Relaxed structures: Fm-3m Rh2P(111) on Im-3m Fe(111)

1 cell of Rh2P(111) on 1 of Fe(111), with [01-1] along [10-1]; the film is strained by +3.9% and +3.9% in the plane and −4.1% along its normal. The learned potential PET-MAD placed the film on the substrate, for up to three pairs of terminations. DFT then relaxed up to 6 Å on each side of the interface, with the rest of the substrate held and the rest of the film rigid, and the same atoms of each slab alone.

The interface (14 Fe, 4 P and 8 Rh atoms), relaxed in r2SCAN+rVV10:
26
Lattice="4.0375 0 0 -2.0188 3.4966 0 0 0 35.84" pbc="T T F"
Fe 0 2.331 6.779
Fe 0 0 7.603
Fe 2.019 1.165 8.427
Fe 0 2.331 9.252
Fe 0 0 10.076
Fe 2.019 1.165 10.9
Fe 0 2.331 11.724
Fe -2.018 3.496 12.531
Fe 2.019 1.165 13.366
Fe 0 2.332 14.201
Fe 0 0 15.008
Fe 2.019 1.166 15.851
Fe 0 2.332 16.709
Fe 0.001 0 17.413
Rh 2.021 1.166 18.463
P 0 2.332 19.254
Rh 0.002 0 20.004
Rh -0.001 2.333 21.559
P 0 0.001 22.333
Rh 2.019 1.167 23.049
Rh -2.015 3.496 24.612
P 2.02 1.165 25.346
Rh 0.004 2.33 26.086
Rh 2.025 1.167 27.625
P 0.006 2.331 28.404
Rh 0.009 0.001 29.03

The strained slab of Fm-3m Rh2P(111) alone (4 P and 8 Rh atoms), relaxed in r2SCAN+rVV10:
12
Lattice="4.0375 0 0 -2.0188 3.4966 0 0 0 24" pbc="T T F"
Rh 2.023 1.164 6.824
P 0 2.333 7.445
Rh -2.015 3.496 8.228
Rh -0.001 2.333 9.76
P 0 0.003 10.492
Rh 2.018 1.167 11.224
Rh -0.001 0.002 12.779
P 2.015 1.168 13.513
Rh -0.001 2.333 14.253
Rh 2.02 1.169 15.792
P 0.002 2.334 16.571
Rh 0.004 0.004 17.197
